Relaxed crystal structures

Cr3IrN (Pm-3m), relaxed in OFR2:
{"group": "Pm-3m", "cell": {"a": 3.823}, "sites": [["Ir", "1a", 0, 0, 0], ["Cr", "3c", 0, 0.5, 0.5], ["N", "1b", 0.5, 0.5, 0.5]]}

Cr3PdN (Pm-3m), relaxed in OFR2:
{"group": "Pm-3m", "cell": {"a": 3.868}, "sites": [["Pd", "1a", 0, 0, 0], ["Cr", "3c", 0, 0.5, 0.5], ["N", "1b", 0.5, 0.5, 0.5]]}
